Relaxed structures: Fm-3m Al(100) on Cmcm TiSi2(010)

8 cells of Al(100) on 5 of TiSi2(010), with [010] along [201]; the film is strained by +0.2% and −1.0% in the plane and +0.6% along its normal. The learned potential PET-MAD placed the film on the substrate, for up to three pairs of terminations. DFT then relaxed up to 6 Å on each side of the interface, with the rest of the substrate held and the rest of the film rigid, and the same atoms of each slab alone.

The interface (Al48Si40Ti20), relaxed in r2SCAN+rVV10:
108
Lattice="-7.0448 3.5634 0 -3.5224 -7.1268 0 0 0 38.4" pbc="T T F"
Si -3.527 -6.234 7.356
Si -8.808 -4.448 7.371
Si -5.286 -4.448 7.371
Si -7.049 -2.671 7.356
Si -3.527 -2.671 7.356
Si -8.808 -0.885 7.371
Si -5.286 -0.885 7.371
Si -1.763 -0.885 7.371
Si -7.049 0.892 7.356
Si -3.527 0.892 7.356
Ti -8.809 -2.671 9.386
Ti -5.286 -2.671 9.386
Ti -1.764 -2.672 9.386
Ti -5.286 0.892 9.386
Ti -1.764 0.892 9.386
Si -7.048 -4.452 9.872
Si -3.525 -4.452 9.872
Si -7.048 -0.889 9.872
Si -3.525 -0.889 9.872
Si -7.048 2.674 9.872
Si -3.523 -6.236 11.49
Si -7.045 -2.673 11.49
Si -3.523 -2.673 11.49
Si -7.045 0.89 11.49
Si -3.523 0.89 11.49
Ti -5.284 -4.454 12.109
Ti -8.806 -0.891 12.109
Ti -5.284 -0.891 12.109
Ti -1.761 -0.891 12.109
Ti -5.284 2.673 12.109
Si -7.045 -4.455 14.105
Si -3.525 -4.455 14.104
Si -8.806 -2.673 14.089
Si -5.286 -2.672 14.088
Si -1.761 -2.673 14.086
Si -7.045 -0.889 14.101
Si -3.522 -0.894 14.101
Si -5.281 0.889 14.087
Si -1.761 0.89 14.089
Si -7.042 2.671 14.104
Ti -3.522 -6.237 16.062
Ti -7.047 -2.682 16.066
Ti -3.526 -2.669 16.057
Ti -7.041 0.885 16.057
Ti -3.519 0.897 16.066
Si -8.815 -0.896 16.718
Si -5.283 -0.892 16.73
Si -1.751 -0.889 16.718
Si -5.294 -4.445 16.753
Si -5.272 2.66 16.753
Si -5.246 -6.23 18.395
Si -8.842 -2.682 18.395
Si -1.76 -2.675 18.376
Si -5.289 -2.649 18.399
Si -5.276 0.863 18.401
Ti -3.531 -4.416 18.698
Ti -7.086 -0.914 18.695
Ti -3.48 -0.873 18.695
Ti -7.034 2.63 18.698
Ti -7.044 -4.457 18.854
Al -3.695 -2.423 20.839
Al -6.868 0.633 20.837
Al -5.064 -4.974 20.915
Al -9.019 -3.946 20.916
Al -6.538 -2.481 20.909
Al -9.069 -1.076 20.874
Al -1.495 -0.716 20.873
Al -4.024 0.69 20.912
Al -3.518 -6.246 22.925
Al -7.038 -4.461 22.928
Al -1.755 -2.679 22.881
Al -5.278 -0.902 22.913
Al -4.411 -3.593 23.134
Al -7.892 -1.804 23.143
Al -2.666 0.007 23.144
Al -6.14 1.791 23.133
Al -5.293 -5.377 25.077
Al -2.656 -4.454 25.065
Al -8.783 -3.551 25.076
Al -6.13 -2.698 25.082
Al -3.505 -1.769 25.057
Al -0.852 -0.91 25.064
Al -7.048 -0.031 25.057
Al -4.424 0.898 25.083
Al -3.516 -6.245 27.122
Al -7.038 -4.463 27.122
Al -4.396 -3.573 27.122
Al -1.754 -2.682 27.122
Al -7.919 -1.791 27.122
Al -5.277 -0.9 27.122
Al -2.635 -0.009 27.122
Al -6.157 1.772 27.122
Al -5.28 -5.356 29.143
Al -2.639 -4.465 29.143
Al -8.803 -3.574 29.143
Al -6.161 -2.683 29.143
Al -3.519 -1.792 29.143
Al -0.877 -0.901 29.143
Al -7.042 -0.01 29.143
Al -4.4 0.881 29.143
Al -3.519 -6.247 31.179
Al -7.041 -4.465 31.179
Al -4.399 -3.574 31.179
Al -1.757 -2.684 31.179
Al -7.922 -1.793 31.179
Al -5.28 -0.902 31.179
Al -2.638 -0.011 31.179
Al -6.16 1.771 31.179

The strained slab of Fm-3m Al(100) alone (Al48), relaxed in r2SCAN+rVV10:
48
Lattice="-7.0448 3.5634 0 -3.5224 -7.1268 0 0 0 24" pbc="T T F"
Al -5.27 -5.36 6.901
Al -2.628 -4.47 6.901
Al -8.792 -3.579 6.901
Al -6.15 -2.688 6.901
Al -3.509 -1.797 6.901
Al -0.867 -0.906 6.901
Al -7.031 -0.015 6.901
Al -4.389 0.875 6.901
Al -3.508 -6.251 8.925
Al -7.031 -4.47 8.925
Al -4.389 -3.579 8.925
Al -1.747 -2.688 8.925
Al -7.911 -1.797 8.925
Al -5.27 -0.906 8.925
Al -2.628 -0.015 8.925
Al -6.15 1.766 8.925
Al -5.269 -5.361 10.939
Al -2.627 -4.47 10.939
Al -8.792 -3.579 10.939
Al -6.15 -2.688 10.939
Al -3.508 -1.797 10.939
Al -0.866 -0.906 10.939
Al -7.03 -0.016 10.939
Al -4.388 0.875 10.939
Al -3.507 -6.252 13.013
Al -7.03 -4.47 13.013
Al -4.388 -3.579 13.013
Al -1.746 -2.688 13.013
Al -7.91 -1.797 13.013
Al -5.268 -0.906 13.013
Al -2.627 -0.016 13.013
Al -6.149 1.766 13.013
Al -5.272 -5.362 15.033
Al -2.63 -4.471 15.033
Al -8.794 -3.58 15.033
Al -6.153 -2.689 15.033
Al -3.511 -1.798 15.033
Al -0.869 -0.908 15.033
Al -7.033 -0.017 15.033
Al -4.391 0.874 15.033
Al -3.51 -6.253 17.069
Al -7.033 -4.472 17.069
Al -4.391 -3.581 17.069
Al -1.749 -2.69 17.069
Al -7.913 -1.799 17.069
Al -5.271 -0.908 17.069
Al -2.63 -0.018 17.069
Al -6.152 1.764 17.069

The interface (Al48Si40Ti20), relaxed in r2SCAN+rVV10:
108
Lattice="-7.0448 3.5634 0 -3.5224 -7.1268 0 0 0 38.4" pbc="T T F"
Si -8.805 -2.675 7.252
Si -5.283 -2.675 7.252
Si -1.76 -2.675 7.252
Si -5.283 0.889 7.252
Si -1.76 0.889 7.252
Ti -7.045 -4.455 7.843
Ti -3.522 -4.455 7.843
Ti -7.045 -0.892 7.843
Ti -3.522 -0.892 7.843
Ti -7.045 2.671 7.843
Si -3.52 -6.234 9.795
Si -8.805 -4.452 9.817
Si -5.282 -4.452 9.817
Si -7.043 -2.67 9.795
Si -3.52 -2.67 9.795
Si -8.805 -0.889 9.817
Si -5.282 -0.889 9.817
Si -1.76 -0.889 9.817
Si -7.043 0.893 9.795
Si -3.52 0.893 9.795
Ti -8.806 -2.672 11.812
Ti -5.284 -2.672 11.812
Ti -1.761 -2.672 11.812
Ti -5.284 0.891 11.812
Ti -1.761 0.891 11.812
Si -7.045 -4.454 12.384
Si -3.522 -4.454 12.384
Si -7.045 -0.891 12.384
Si -3.522 -0.891 12.384
Si -7.045 2.673 12.384
Si -3.522 -6.236 13.96
Si -7.045 -2.673 13.96
Si -3.522 -2.673 13.96
Si -7.045 0.891 13.96
Si -3.522 0.891 13.96
Ti -5.283 -4.454 14.517
Ti -8.805 -0.89 14.517
Ti -5.283 -0.891 14.51
Ti -1.761 -0.891 14.517
Ti -5.283 2.672 14.517
Si -7.043 -4.454 16.536
Si -3.524 -4.455 16.538
Si -8.805 -2.668 16.517
Si -5.289 -2.67 16.515
Si -1.759 -2.672 16.518
Si -7.04 -0.883 16.534
Si -3.524 -0.897 16.534
Si -5.274 0.889 16.515
Si -1.757 0.888 16.517
Si -7.039 2.675 16.538
Ti -3.519 -6.235 18.493
Ti -3.549 -2.682 18.484
Ti -7.05 -2.642 18.481
Ti -7.011 0.902 18.484
Ti -3.51 0.862 18.48
Si -5.328 -4.422 19.132
Si -1.788 -0.933 19.12
Si -8.771 -0.847 19.118
Si -5.232 2.642 19.133
Si -5.278 -0.89 19.353
Al -5.435 -6.149 20.891
Al -3.424 -4.282 20.903
Al -8.643 -2.758 20.892
Al -7.135 2.498 20.907
Al -5.876 -2.821 21.063
Al -3.352 -1.502 21.068
Al -7.2 -0.283 21.064
Al -4.677 1.041 21.062
Al -3.51 -6.232 23.03
Al -7.03 -4.454 23.102
Al -1.746 -2.67 23.112
Al -5.271 -0.888 23.107
Al -4.397 -3.525 23.244
Al -7.879 -1.777 23.239
Al -2.66 -0.003 23.24
Al -6.141 1.752 23.245
Al -5.26 -5.333 25.153
Al -2.619 -4.466 25.156
Al -8.799 -3.569 25.154
Al -6.176 -2.657 25.19
Al -3.514 -1.806 25.19
Al -0.873 -0.873 25.157
Al -7.023 0.03 25.189
Al -4.361 0.881 25.191
Al -3.507 -6.233 27.224
Al -7.029 -4.451 27.224
Al -4.388 -3.561 27.224
Al -1.746 -2.67 27.224
Al -7.91 -1.779 27.224
Al -5.268 -0.888 27.224
Al -2.626 0.003 27.224
Al -6.149 1.785 27.224
Al -5.272 -5.343 29.244
Al -2.63 -4.453 29.244
Al -8.794 -3.562 29.244
Al -6.152 -2.671 29.244
Al -3.511 -1.78 29.244
Al -0.869 -0.889 29.244
Al -7.033 0.002 29.244
Al -4.391 0.893 29.244
Al -3.51 -6.235 31.28
Al -7.032 -4.453 31.28
Al -4.391 -3.562 31.28
Al -1.749 -2.672 31.28
Al -7.913 -1.781 31.28
Al -5.271 -0.89 31.28
Al -2.629 0.001 31.28
Al -6.152 1.783 31.28

The interface (Al48Si40Ti20), relaxed in r2SCAN+rVV10:
108
Lattice="-7.0448 3.5634 0 -3.5224 -7.1268 0 0 0 38.4" pbc="T T F"
Ti -3.526 -6.236 7.444
Ti -7.048 -2.673 7.444
Ti -3.526 -2.673 7.444
Ti -7.048 0.891 7.444
Ti -3.526 0.891 7.444
Si -5.287 -4.454 7.626
Si -8.809 -0.89 7.626
Si -5.287 -0.89 7.626
Si -1.764 -0.89 7.626
Si -5.287 2.673 7.626
Si -8.807 -2.674 9.355
Si -5.284 -2.674 9.355
Si -1.762 -2.674 9.355
Si -5.284 0.889 9.355
Si -1.762 0.889 9.355
Ti -7.044 -4.457 10.023
Ti -3.522 -4.457 10.023
Ti -7.044 -0.893 10.023
Ti -3.522 -0.893 10.023
Ti -7.044 2.67 10.023
Si -3.522 -6.236 11.976
Si -5.284 -4.454 11.984
Si -7.045 -2.673 11.976
Si -3.522 -2.673 11.976
Si -8.806 -0.891 11.984
Si -5.284 -0.891 11.984
Si -1.761 -0.891 11.984
Si -7.045 0.891 11.976
Si -3.522 0.891 11.976
Si -5.284 2.673 11.984
Ti -8.806 -2.673 13.963
Ti -5.284 -2.673 13.963
Ti -1.761 -2.673 13.963
Ti -5.284 0.891 13.963
Ti -1.761 0.891 13.963
Si -7.046 -4.457 14.514
Si -3.523 -4.455 14.51
Si -7.044 -0.89 14.51
Si -3.522 -0.889 14.514
Si -7.045 2.672 14.512
Si -3.52 -6.234 16.108
Si -7.049 -2.672 16.105
Si -3.52 -2.674 16.106
Si -7.049 0.888 16.108
Si -3.523 0.89 16.117
Ti -5.29 -4.455 16.702
Ti -8.807 -0.891 16.677
Ti -5.28 -0.892 16.702
Ti -1.76 -0.886 16.704
Ti -5.287 2.667 16.704
Si -5.284 -2.674 18.648
Si -5.276 -6.22 18.683
Si -7.065 -4.448 18.696
Si -3.513 -4.446 18.71
Si -8.818 -2.661 18.693
Si -1.752 -2.686 18.695
Si -7.059 -0.902 18.709
Si -3.506 -0.898 18.694
Si -5.297 0.873 18.683
Si -7.046 2.672 18.667
Al -3.532 0.886 20.724
Al -8.817 -0.897 20.887
Al -4.422 -5.354 21.011
Al -7.939 -3.578 21.009
Al -2.655 -1.78 21.008
Al -6.166 -0.002 21.01
Al -5.297 -2.679 21.114
Al -7.059 2.666 21.127
Al -6.174 -4.495 22.946
Al -4.42 -0.863 22.946
Al -1.816 -0.008 22.948
Al -5.256 1.776 22.949
Al -3.511 -3.574 22.963
Al -9.7 -2.654 22.965
Al -7.083 -1.784 22.962
Al -7.939 0.858 22.965
Al -5.298 -2.68 24.948
Al -7.06 2.665 24.948
Al -4.418 -5.35 24.975
Al -7.943 -3.57 24.977
Al -2.655 -1.79 24.977
Al -8.82 -0.898 25.006
Al -6.177 -0.009 24.975
Al -3.537 0.883 24.99
Al -6.179 -4.462 27.047
Al -3.537 -3.571 27.047
Al -9.701 -2.68 27.047
Al -7.059 -1.789 27.047
Al -4.418 -0.898 27.047
Al -1.776 -0.007 27.047
Al -7.94 0.883 27.047
Al -5.298 1.774 27.047
Al -4.421 -5.354 29.067
Al -7.944 -3.572 29.067
Al -5.302 -2.681 29.067
Al -2.66 -1.79 29.067
Al -8.824 -0.899 29.067
Al -6.182 -0.009 29.067
Al -3.541 0.882 29.067
Al -7.063 2.664 29.067
Al -6.182 -4.463 31.103
Al -3.54 -3.573 31.103
Al -9.704 -2.682 31.103
Al -7.062 -1.791 31.103
Al -4.42 -0.9 31.103
Al -1.779 -0.009 31.103
Al -7.943 0.882 31.103
Al -5.301 1.773 31.103
